Relaxed structures from a DFT study of Sb on Ga's site at the extrinsic stacking fault on (0001) in GaN (P63mc)

They can include metastable forms and reference structures, such as a clean host or a free molecule. Learned potentials proposed many of the starting structures, and made any amorphous part.

A guest at one site (Ga131N132Sb), relaxed in r2SCAN:
264
Lattice="9.551 -5.5143 0 0 11.0286 0 0 0 28.5262" pbc="T T T"
N 9.545 -5.51 1.941
N 4.77 -2.753 1.938
N 7.953 -2.754 1.94
N 3.178 0.004 1.941
N 6.361 0.003 1.938
N 9.544 0.003 1.94
N 1.585 2.761 1.941
N 4.769 2.76 1.938
N 7.952 2.761 1.939
N 3.177 5.519 1.939
N 6.361 5.519 1.94
N 1.586 8.276 1.938
Ga 6.36 -3.671 2.578
Ga 9.544 -3.672 2.579
Ga 1.585 -0.915 2.578
Ga 4.769 -0.915 2.578
Ga 7.951 -0.916 2.578
Ga 3.177 1.842 2.578
Ga 6.36 1.84 2.576
Ga 9.545 1.842 2.574
Ga 1.585 4.6 2.578
Ga 4.769 4.599 2.574
Ga 7.952 4.599 2.578
Ga 3.178 7.358 2.576
N 6.355 -3.666 4.527
N 9.539 -3.669 4.53
N 1.58 -0.913 4.528
N 4.765 -0.913 4.527
N 7.945 -0.913 4.527
N 3.173 1.845 4.528
N 6.355 1.841 4.525
N 9.541 1.846 4.521
N 1.58 4.604 4.528
N 4.764 4.601 4.521
N 7.946 4.601 4.528
N 3.175 7.362 4.525
Ga 4.764 -2.748 5.171
Ga 7.946 -2.749 5.168
Ga 3.173 0.006 5.162
Ga 6.354 0.005 5.171
Ga 9.534 0.009 5.16
Ga 1.581 2.765 5.165
Ga 4.766 2.765 5.163
Ga 7.947 2.759 5.159
Ga 3.176 5.524 5.159
Ga 6.351 5.524 5.16
Ga 9.539 5.52 5.164
Ga 1.58 8.276 5.163
N 4.761 -2.743 7.123
N 7.942 -2.747 7.12
N 3.169 0.008 7.111
N 6.348 0.005 7.123
N 9.524 0.015 7.106
N 1.578 2.771 7.116
N 4.765 2.769 7.113
N 7.941 2.757 7.105
N 3.175 5.531 7.105
N 6.341 5.53 7.106
N 9.532 5.519 7.116
N 1.576 8.275 7.113
Ga 9.534 -3.667 7.748
Ga 3.175 1.846 7.742
Ga 1.574 4.627 7.727
Ga 7.923 4.595 7.727
Ga 1.58 10.113 7.742
Ga 6.35 -3.667 7.762
Ga 4.755 -0.907 7.768
Ga 7.942 -0.909 7.762
Ga 6.351 1.844 7.759
Ga 9.533 1.849 7.757
Ga 4.757 4.606 7.757
Ga 3.17 7.364 7.759
N 6.349 -3.664 9.716
N 9.543 -3.671 9.705
N 4.742 -0.9 9.729
N 7.94 -0.909 9.716
N 3.176 1.849 9.692
N 6.346 1.84 9.709
N 9.53 1.857 9.71
N 4.749 4.604 9.71
N 7.897 4.584 9.661
N 1.571 4.655 9.661
N 3.172 7.37 9.709
N 1.578 10.111 9.692
Ga 3.142 0.024 10.345
Ga 1.595 2.818 10.259
Ga 4.762 2.767 10.35
Ga 7.932 2.763 10.35
Ga 3.165 5.535 10.35
Ga 9.5 5.481 10.259
Ga 1.576 8.279 10.35
Ga 7.947 -2.75 10.351
Ga 4.757 -2.741 10.359
Ga 6.344 0.008 10.359
Ga 9.532 0.019 10.351
Ga 6.341 5.522 10.351
N 1.673 2.991 12.165
N 9.389 5.327 12.164
N 7.954 -2.754 12.304
N 4.758 -2.72 12.315
N 3.098 0.05 12.344
N 6.326 -0.003 12.315
N 9.53 0.019 12.309
N 7.917 2.714 12.306
N 4.782 2.765 12.307
N 6.34 5.523 12.309
N 3.2 5.572 12.306
N 1.588 8.262 12.307
Ga 9.516 3.587 12.946
Ga -0.001 3.696 12.948
Ga 3.244 3.751 12.946
Ga 7.941 6.424 12.948
Ga 6.362 -1.835 12.959
Ga 4.759 0.944 12.976
Ga 7.927 0.9 12.96
Ga 6.37 3.682 12.956
Ga 1.588 6.428 12.956
Ga 4.776 6.471 12.96
Ga 3.154 9.193 12.976
Sb 1.352 1.057 13.06
N 6.384 -1.848 14.914
N 4.807 0.914 14.924
N 7.975 0.905 14.915
N 0.023 3.669 14.916
N 3.209 3.665 14.911
N 6.388 3.669 14.912
N 1.609 6.42 14.912
N 4.796 6.427 14.915
N 7.977 6.417 14.916
N 0.023 9.175 14.911
N 3.204 9.166 14.924
N 1.7 0.857 15.205
Ga 6.388 -3.686 15.562
Ga 4.793 -0.929 15.563
Ga 7.978 -0.932 15.562
Ga 0.021 1.826 15.586
Ga 3.266 1.847 15.644
Ga 6.398 1.833 15.563
Ga 1.613 4.583 15.561
Ga 4.802 4.591 15.562
Ga 7.98 4.584 15.561
Ga 0.017 7.332 15.562
Ga 3.203 7.329 15.563
Ga 1.625 10.034 15.644
N 6.383 -3.682 17.515
N 4.788 -0.926 17.515
N 7.972 -0.93 17.516
N 0.008 1.834 17.541
N 6.391 1.833 17.517
N 1.612 4.582 17.515
N 4.8 4.589 17.515
N 7.981 4.585 17.515
N 0.018 7.334 17.515
N 3.2 7.335 17.517
N 3.231 1.848 17.582
N 1.606 10.064 17.582
Ga 7.97 -2.763 18.17
Ga 0.017 -0.011 18.173
Ga 3.199 -0.009 18.174
Ga 6.382 -0.006 18.16
Ga 1.61 2.748 18.173
Ga 7.984 2.747 18.162
Ga 4.816 2.762 18.191
Ga 0.015 5.497 18.159
Ga 3.205 5.498 18.162
Ga 6.39 5.51 18.159
Ga 1.608 8.234 18.191
Ga 4.789 8.262 18.16
N 4.788 -2.765 20.111
N 7.97 -2.763 20.118
N 0.013 -0.007 20.122
N 3.198 -0.008 20.123
N 6.38 -0.006 20.111
N 7.977 2.749 20.113
N 1.605 2.75 20.122
N 4.8 2.755 20.134
N 0.013 5.504 20.11
N 3.2 5.504 20.113
N 6.383 5.508 20.11
N 1.606 8.251 20.134
Ga 6.379 -3.683 20.753
Ga 4.79 -0.927 20.754
Ga 7.971 -0.926 20.753
Ga 0.012 1.832 20.756
Ga 3.2 1.833 20.754
Ga 6.387 1.83 20.759
Ga 1.605 4.588 20.755
Ga 4.793 4.593 20.76
Ga 7.972 4.587 20.755
Ga 0.011 7.339 20.76
Ga 3.201 7.34 20.759
Ga 1.605 10.098 20.754
N 6.376 -3.682 22.703
N 1.601 -0.925 22.704
N 4.786 -0.925 22.704
N 7.968 -0.924 22.703
N 0.009 1.833 22.705
N 3.194 1.834 22.704
N 6.379 1.832 22.707
N 1.601 4.591 22.704
N 4.786 4.592 22.708
N 7.967 4.589 22.704
N 0.008 7.345 22.708
N 3.195 7.346 22.707
Ga 4.785 -2.762 23.344
Ga 7.968 -2.762 23.341
Ga 0.009 -0.005 23.341
Ga 3.192 -0.005 23.34
Ga 6.377 -0.006 23.344
Ga 1.601 2.752 23.341
Ga 4.785 2.752 23.342
Ga 7.968 2.752 23.345
Ga 0.008 5.508 23.344
Ga 3.192 5.509 23.345
Ga 6.377 5.51 23.344
Ga 1.601 8.266 23.342
N 4.78 -2.759 25.292
N 7.963 -2.759 25.291
N 0.004 -0.002 25.291
N 3.188 -0.002 25.29
N 6.372 -0.003 25.292
N 1.596 2.755 25.291
N 4.78 2.755 25.291
N 7.964 2.755 25.294
N 0.004 5.511 25.293
N 3.188 5.512 25.294
N 6.372 5.512 25.293
N 1.596 8.269 25.291
Ga 6.371 -3.678 25.93
Ga 1.596 -0.921 25.929
Ga 4.779 -0.921 25.929
Ga 7.963 -0.922 25.93
Ga 0.004 1.836 25.929
Ga 3.187 1.836 25.929
Ga 6.371 1.836 25.929
Ga 1.595 4.592 25.93
Ga 4.78 4.593 25.93
Ga 7.963 4.594 25.93
Ga 0.004 7.35 25.93
Ga 3.187 7.35 25.929
N 6.367 -3.675 27.879
N 1.591 -0.918 27.878
N 4.774 -0.918 27.878
N 7.958 -0.919 27.879
N -0.001 1.839 27.879
N 3.182 1.839 27.878
N 6.366 1.838 27.878
N 1.591 4.595 27.879
N 4.775 4.596 27.879
N 7.959 4.596 27.879
N -0.001 7.353 27.879
N 3.183 7.353 27.878
Ga 9.55 -5.513 28.517
Ga 4.774 -2.756 28.516
Ga 7.958 -2.757 28.517
Ga 3.182 0.001 28.517
Ga 6.366 0 28.516
Ga 9.549 0 28.517
Ga 1.59 2.758 28.517
Ga 4.774 2.757 28.516
Ga 7.957 2.758 28.516
Ga 3.182 5.515 28.516
Ga 6.366 5.516 28.517
Ga 1.591 8.273 28.516

A guest at one site (Ga131N132Sb), relaxed in r2SCAN:
264
Lattice="9.551 -5.5143 0 0 11.0286 0 0 0 28.5262" pbc="T T T"
N 4.776 -2.757 1.945
N 7.96 -2.757 1.945
N 0 0 1.945
N 3.184 0 1.944
N 6.368 0 1.944
N 1.592 2.757 1.945
N 4.776 2.757 1.944
N 7.959 2.757 1.945
N 0.001 5.514 1.945
N 3.184 5.514 1.945
N 6.367 5.514 1.945
N 1.592 8.272 1.945
Ga 6.368 -3.676 2.582
Ga 1.592 -0.918 2.582
Ga 4.776 -0.919 2.582
Ga 7.959 -0.919 2.583
Ga 0 1.838 2.583
Ga 3.184 1.838 2.582
Ga 6.367 1.838 2.582
Ga 1.592 4.595 2.583
Ga 4.775 4.595 2.582
Ga 7.959 4.595 2.582
Ga 0 7.352 2.582
Ga 3.184 7.352 2.582
N 6.364 -3.673 4.531
N 9.546 -3.673 4.533
N 1.587 -0.916 4.532
N 4.771 -0.916 4.531
N 7.955 -0.916 4.532
N 3.179 1.841 4.532
N 6.362 1.84 4.531
N 9.546 1.84 4.531
N 1.586 4.598 4.533
N 4.77 4.598 4.532
N 7.954 4.597 4.532
N 3.179 7.356 4.532
Ga 9.545 -5.511 5.17
Ga 4.772 -2.754 5.168
Ga 7.953 -2.753 5.172
Ga 3.179 0.003 5.169
Ga 6.363 0.002 5.17
Ga 9.544 0.003 5.172
Ga 1.586 2.76 5.169
Ga 4.771 2.76 5.169
Ga 7.954 2.759 5.168
Ga 3.178 5.518 5.17
Ga 6.361 5.518 5.167
Ga 1.585 8.274 5.167
N 4.769 -2.75 7.116
N 7.948 -2.749 7.122
N 3.175 0.005 7.119
N 6.36 0.004 7.119
N 9.538 0.006 7.122
N 1.582 2.763 7.119
N 4.767 2.762 7.119
N 7.95 2.759 7.116
N 3.172 5.522 7.12
N 6.355 5.522 7.115
N 9.538 5.52 7.12
N 1.579 8.278 7.115
Ga 7.942 4.597 7.749
Ga 3.174 7.366 7.749
Ga 6.357 -3.671 7.761
Ga 9.539 -3.669 7.756
Ga 1.581 -0.914 7.753
Ga 4.769 -0.914 7.756
Ga 7.948 -0.913 7.766
Ga 3.174 1.844 7.754
Ga 6.359 1.841 7.756
Ga 9.541 1.844 7.761
Ga 1.579 4.602 7.756
Ga 4.765 4.602 7.753
N 9.533 -3.667 9.705
N 1.575 -0.909 9.702
N 4.768 -0.911 9.706
N 7.943 -0.91 9.721
N 3.17 1.846 9.704
N 6.356 1.841 9.706
N 9.539 1.847 9.713
N 1.575 4.606 9.705
N 4.758 4.605 9.702
N 7.929 4.593 9.695
N 3.171 7.38 9.695
N 6.354 7.359 9.713
Ga 4.764 -2.746 10.349
Ga 3.174 0.004 10.331
Ga 1.576 2.766 10.336
Ga 4.767 2.763 10.331
Ga 7.943 2.761 10.349
Ga 3.167 5.544 10.316
Ga 6.348 5.519 10.349
Ga 9.517 5.513 10.316
Ga 1.578 8.286 10.349
Ga 7.944 -2.75 10.355
Ga 6.351 0.01 10.358
Ga 9.537 0.01 10.355
N 4.765 -2.739 12.302
N 7.942 -2.747 12.311
N 3.171 0.002 12.283
N 6.337 0.018 12.321
N 9.534 0.009 12.311
N 1.583 2.762 12.295
N 4.768 2.767 12.283
N 7.938 2.757 12.302
N 6.342 5.52 12.304
N 9.491 5.502 12.253
N 3.164 5.572 12.253
N 1.574 8.29 12.304
Ga 3.171 -1.83 12.946
Ga 9.54 -1.832 12.948
Ga 1.542 0.886 12.854
Ga 4.737 0.941 12.938
Ga 3.187 3.736 12.854
Ga 6.354 3.683 12.946
Ga 9.526 3.681 12.944
Ga 7.934 6.438 12.946
Ga 1.575 6.452 12.946
Ga 4.759 6.453 12.944
Ga 6.351 -1.823 12.955
Ga 7.938 0.925 12.955
N 1.43 0.736 14.758
N 3.261 3.907 14.758
N 6.353 -1.803 14.911
N 9.549 -1.837 14.901
N 7.921 0.914 14.911
N 4.697 0.964 14.936
N 9.51 3.634 14.901
N 6.374 3.682 14.904
N 7.932 6.439 14.904
N 1.573 6.453 14.904
N 4.792 6.49 14.901
N 3.182 9.182 14.904
Ga 9.532 -3.688 15.543
Ga 1.593 4.617 15.543
Ga 4.834 4.668 15.54
Ga 1.558 10.022 15.54
Ga 6.369 -3.641 15.554
Ga 4.75 -0.919 15.572
Ga 7.956 -0.917 15.557
Ga 9.522 1.819 15.554
Ga 6.354 1.86 15.572
Ga 7.962 4.599 15.553
Ga 3.182 7.348 15.553
Sb 2.954 1.971 15.655
N 6.39 -3.684 17.508
N 4.798 -0.942 17.52
N 7.978 -0.93 17.512
N 0.02 1.819 17.51
N 6.398 1.83 17.52
N 1.618 4.587 17.51
N 4.801 4.583 17.505
N 7.98 4.586 17.509
N 0.018 7.337 17.508
N 3.202 7.339 17.509
N 1.615 10.094 17.505
N 3.288 1.778 17.822
Ga 7.982 -2.769 18.159
Ga 3.216 -0.077 18.241
Ga 0.023 -0.014 18.161
Ga 6.387 -0.011 18.166
Ga 1.612 2.746 18.185
Ga 7.991 2.748 18.16
Ga 4.859 2.767 18.241
Ga 0.022 5.5 18.159
Ga 3.207 5.502 18.161
Ga 6.393 5.51 18.158
Ga 4.799 8.249 18.16
Ga 1.608 8.251 18.158
N 7.979 -2.767 20.11
N 0.022 -0.014 20.113
N 6.385 -0.01 20.117
N 7.984 2.747 20.112
N 1.6 2.752 20.135
N 0.019 5.502 20.11
N 3.206 5.502 20.113
N 6.39 5.508 20.109
N 1.609 8.255 20.109
N 4.797 8.255 20.112
N 3.2 -0.05 20.177
N 4.827 2.768 20.177
Ga 3.209 1.823 20.737
Ga 6.39 -3.686 20.754
Ga 4.804 -0.943 20.778
Ga 7.98 -0.931 20.753
Ga 0.016 1.825 20.761
Ga 6.403 1.825 20.778
Ga 1.611 4.588 20.761
Ga 4.801 4.602 20.779
Ga 7.978 4.585 20.754
Ga 0.02 7.338 20.754
Ga 3.202 7.341 20.754
Ga 1.599 10.084 20.779
N 6.384 -3.685 22.705
N 4.798 -0.933 22.722
N 7.977 -0.929 22.704
N 0.013 1.826 22.71
N 3.201 1.828 22.7
N 6.391 1.825 22.722
N 1.609 4.589 22.71
N 4.792 4.595 22.723
N 7.973 4.586 22.705
N 0.016 7.342 22.705
N 3.199 7.345 22.705
N 1.6 10.095 22.723
Ga 7.975 -2.766 23.346
Ga 3.199 -0.008 23.342
Ga 1.61 2.747 23.34
Ga 4.79 2.748 23.342
Ga 0.015 5.505 23.346
Ga 6.388 -0.012 23.356
Ga 7.979 2.75 23.351
Ga 3.197 5.509 23.352
Ga 6.386 5.508 23.352
Ga 1.606 8.259 23.352
Ga 4.792 8.258 23.351
Ga 0.011 11.019 23.352
N 7.97 -2.763 25.296
N 0.009 -0.006 25.3
N 3.195 -0.007 25.294
N 6.38 -0.007 25.302
N 1.603 2.751 25.292
N 4.787 2.751 25.294
N 7.972 2.752 25.299
N 0.01 5.508 25.296
N 3.193 5.509 25.3
N 6.38 5.509 25.3
N 1.603 8.263 25.3
N 4.786 8.263 25.299
Ga 6.379 -3.682 25.937
Ga 1.603 -0.925 25.933
Ga 4.785 -0.925 25.934
Ga 7.971 -0.926 25.937
Ga 0.011 1.833 25.934
Ga 3.194 1.832 25.932
Ga 6.378 1.833 25.934
Ga 1.602 4.588 25.934
Ga 4.786 4.589 25.933
Ga 7.97 4.59 25.939
Ga 0.011 7.345 25.937
Ga 3.194 7.346 25.939
N 6.374 -3.679 27.886
N 1.597 -0.922 27.883
N 4.781 -0.922 27.884
N 7.966 -0.923 27.885
N 0.006 1.835 27.883
N 3.189 1.835 27.882
N 6.373 1.835 27.884
N 1.597 4.591 27.883
N 4.781 4.592 27.883
N 7.965 4.592 27.887
N 0.006 7.349 27.886
N 3.189 7.349 27.887
Ga 4.781 -2.76 28.523
Ga 7.965 -2.76 28.523
Ga 0.006 -0.003 28.522
Ga 3.189 -0.003 28.521
Ga 6.372 -0.003 28.521
Ga 1.597 2.754 28.522
Ga 4.78 2.754 28.521
Ga 7.964 2.754 28.523
Ga 0.006 5.511 28.523
Ga 3.189 5.511 28.522
Ga 6.372 5.511 28.523
Ga 1.597 8.269 28.523

A guest at one site (Ga131N132Sb), relaxed in r2SCAN:
264
Lattice="9.551 -5.5143 0 0 11.0286 0 0 0 28.5262" pbc="T T T"
N 7.958 -2.759 1.946
N 3.182 -0.002 1.945
N 6.365 -0.002 1.945
N 9.55 -0.002 1.945
N 1.591 2.755 1.944
N 4.774 2.755 1.944
N 7.957 2.755 1.946
N 3.182 5.513 1.944
N 6.366 5.512 1.945
N 9.55 5.512 1.945
N 1.591 8.27 1.945
N 4.774 8.27 1.945
Ga 4.774 -0.922 2.584
Ga 7.958 -0.921 2.583
Ga -0.001 1.835 2.583
Ga 3.182 1.836 2.583
Ga 6.365 1.835 2.583
Ga 1.591 4.593 2.582
Ga 4.774 4.593 2.582
Ga 7.958 4.593 2.583
Ga 3.182 7.35 2.583
Ga -0.001 7.35 2.582
Ga 6.365 7.35 2.582
Ga 1.591 10.107 2.584
N 4.774 -0.928 4.533
N 7.958 -0.927 4.532
N -0.001 1.829 4.532
N 3.182 1.83 4.532
N 6.365 1.829 4.532
N 1.591 4.587 4.531
N 4.773 4.587 4.531
N 7.957 4.587 4.532
N 0 7.345 4.531
N 3.182 7.345 4.532
N 6.365 7.345 4.531
N 1.591 10.101 4.533
Ga 7.957 -2.767 5.167
Ga 3.182 -0.009 5.169
Ga 6.366 -0.009 5.17
Ga 1.59 2.749 5.169
Ga 4.774 2.749 5.169
Ga 7.958 2.747 5.167
Ga 0 5.507 5.168
Ga 3.182 5.507 5.17
Ga 6.365 5.507 5.168
Ga 9.549 5.505 5.17
Ga 1.591 8.262 5.172
Ga 4.773 8.262 5.172
N 7.957 -2.774 7.115
N 3.182 -0.014 7.119
N 6.367 -0.016 7.12
N 1.59 2.745 7.119
N 4.774 2.745 7.119
N 7.959 2.74 7.115
N 0.002 5.503 7.116
N 3.182 5.503 7.119
N 6.363 5.503 7.116
N 9.548 5.498 7.12
N 1.592 8.255 7.122
N 4.773 8.255 7.122
Ga 7.965 -0.937 7.75
Ga 7.951 4.577 7.75
Ga 9.549 -3.691 7.753
Ga 4.774 -0.936 7.756
Ga 3.182 1.824 7.754
Ga 6.367 1.823 7.753
Ga 9.55 1.824 7.761
Ga 1.592 4.584 7.756
Ga 4.773 4.584 7.756
Ga 3.182 7.337 7.766
Ga 6.366 7.338 7.761
Ga 1.591 10.093 7.756
N 4.775 -0.942 9.705
N 7.975 -0.947 9.695
N -0.001 1.815 9.703
N 3.182 1.82 9.704
N 6.365 1.815 9.703
N 9.548 1.821 9.713
N 1.594 4.582 9.706
N 4.771 4.582 9.706
N 7.941 4.567 9.695
N 3.182 7.331 9.721
N 6.367 7.335 9.713
N 1.589 10.087 9.705
Ga 7.963 -2.779 10.349
Ga 3.182 -0.021 10.336
Ga 6.384 -0.032 10.317
Ga 1.589 2.744 10.331
Ga 4.775 2.744 10.331
Ga 7.953 2.735 10.349
Ga 0.003 5.496 10.349
Ga 6.362 5.496 10.349
Ga 9.532 5.482 10.317
Ga 3.182 5.492 10.358
Ga 1.589 8.252 10.355
Ga 4.776 8.252 10.355
N 7.965 -2.784 12.304
N 3.182 -0.012 12.295
N 6.406 -0.048 12.253
N 1.586 2.742 12.283
N 4.779 2.742 12.283
N 7.95 2.73 12.304
N 0.009 5.494 12.302
N 3.182 5.476 12.321
N 6.356 5.494 12.302
N 9.51 5.466 12.253
N 1.591 8.249 12.311
N 4.774 8.249 12.311
Ga 6.374 -1.865 12.946
Ga 9.55 -1.856 12.946
Ga 1.537 0.889 12.854
Ga 4.827 0.889 12.854
Ga 7.966 0.892 12.944
Ga 3.182 3.629 12.938
Ga 9.542 3.649 12.946
Ga 6.366 3.658 12.946
Ga 7.949 6.406 12.944
Ga 3.182 9.176 12.948
Ga 1.596 6.409 12.955
Ga 4.769 6.409 12.955
N 1.351 0.868 14.758
N 5.013 0.868 14.758
N 6.374 -1.867 14.904
N 9.541 -1.838 14.904
N 8.015 0.902 14.901
N 3.182 3.583 14.936
N 9.541 3.647 14.904
N 6.374 3.676 14.904
N 1.613 6.4 14.912
N 4.751 6.4 14.912
N 7.901 6.417 14.901
N 3.182 9.186 14.901
Ga 9.457 -3.665 15.54
Ga 4.793 -0.932 15.543
Ga 6.458 1.85 15.54
Ga 1.571 10.097 15.543
Ga 7.953 -0.921 15.553
Ga 1.578 4.57 15.572
Ga 4.786 4.57 15.572
Ga 7.962 4.593 15.553
Ga 0.03 7.334 15.554
Ga 3.182 7.346 15.557
Ga 6.335 7.334 15.554
Sb 3.182 1.57 15.655
N 6.361 -3.656 17.508
N 9.547 -3.651 17.505
N 1.584 -0.894 17.51
N 4.78 -0.895 17.51
N 7.956 -0.899 17.509
N 6.368 1.864 17.505
N 1.582 4.624 17.52
N 4.783 4.624 17.52
N 7.96 4.615 17.509
N 0.003 7.373 17.508
N 3.182 7.371 17.512
N 3.182 1.956 17.822
Ga 9.549 -5.49 18.16
Ga 4.773 -2.734 18.159
Ga 7.948 -2.735 18.157
Ga 3.182 0.021 18.184
Ga 6.367 0.024 18.16
Ga 9.542 0.029 18.16
Ga 1.54 2.821 18.241
Ga 4.824 2.821 18.241
Ga 7.967 2.779 18.158
Ga 3.182 5.534 18.165
Ga 6.374 5.543 18.16
Ga 1.591 8.295 18.159
N 9.549 -5.491 20.113
N 4.773 -2.737 20.11
N 7.951 -2.736 20.109
N 3.182 0.007 20.135
N 6.367 0.023 20.113
N 9.546 0.024 20.112
N 7.964 2.778 20.109
N 3.182 5.532 20.117
N 6.369 5.539 20.112
N 1.591 8.291 20.11
N 1.555 2.794 20.177
N 4.809 2.794 20.177
Ga 3.182 1.866 20.736
Ga 6.363 -3.654 20.754
Ga 9.53 -3.66 20.778
Ga 1.587 -0.901 20.76
Ga 4.777 -0.901 20.76
Ga 7.957 -0.9 20.753
Ga 6.385 1.854 20.778
Ga 1.584 4.63 20.778
Ga 4.78 4.63 20.778
Ga 7.958 4.615 20.753
Ga 0.001 7.375 20.754
Ga 3.182 7.374 20.753
N 6.365 -3.659 22.705
N 9.541 -3.665 22.722
N 1.587 -0.904 22.709
N 4.777 -0.904 22.709
N 7.959 -0.905 22.705
N 6.374 1.85 22.722
N 3.182 1.856 22.7
N 1.59 4.62 22.722
N 4.774 4.62 22.722
N 7.956 4.61 22.705
N -0.001 7.369 22.705
N 3.182 7.37 22.704
Ga 4.773 -2.742 23.346
Ga 3.182 0.019 23.34
Ga 1.591 2.772 23.342
Ga 4.773 2.772 23.342
Ga 1.591 8.287 23.346
Ga 9.547 -5.503 23.352
Ga 7.954 -2.741 23.352
Ga 6.368 0.012 23.352
Ga 9.546 0.018 23.351
Ga 7.961 2.774 23.352
Ga 3.182 5.536 23.356
Ga 6.369 5.533 23.351
N 9.549 -5.506 25.3
N 4.774 -2.748 25.296
N 7.956 -2.746 25.3
N 3.182 0.01 25.292
N 6.366 0.009 25.3
N 9.547 0.011 25.299
N 1.59 2.767 25.294
N 4.774 2.767 25.294
N 7.959 2.769 25.3
N 3.182 5.526 25.302
N 6.368 5.526 25.299
N 1.59 8.281 25.296
Ga 6.365 -3.666 25.937
Ga 9.55 -3.666 25.933
Ga 1.592 -0.909 25.934
Ga 4.773 -0.909 25.934
Ga 7.957 -0.909 25.939
Ga 3.182 1.848 25.932
Ga 6.365 1.848 25.933
Ga 1.589 4.604 25.934
Ga 4.775 4.604 25.934
Ga 7.958 4.605 25.939
Ga -0.001 7.363 25.937
Ga 3.182 7.363 25.937
N 6.365 -3.672 27.886
N 9.549 -3.672 27.883
N 1.591 -0.915 27.883
N 4.773 -0.915 27.883
N 7.958 -0.915 27.887
N 3.182 1.842 27.882
N 6.366 1.842 27.883
N 9.55 1.843 27.886
N 1.59 4.599 27.884
N 4.774 4.599 27.884
N 7.958 4.599 27.887
N 3.182 7.357 27.885
Ga 4.774 -2.753 28.523
Ga 7.958 -2.754 28.523
Ga -0.001 0.004 28.522
Ga 3.182 0.004 28.522
Ga 6.365 0.004 28.522
Ga 9.55 0.004 28.523
Ga 1.591 2.761 28.521
Ga 4.774 2.761 28.521
Ga 7.957 2.76 28.523
Ga 3.182 5.518 28.521
Ga 6.365 5.518 28.523
Ga 1.591 8.276 28.523
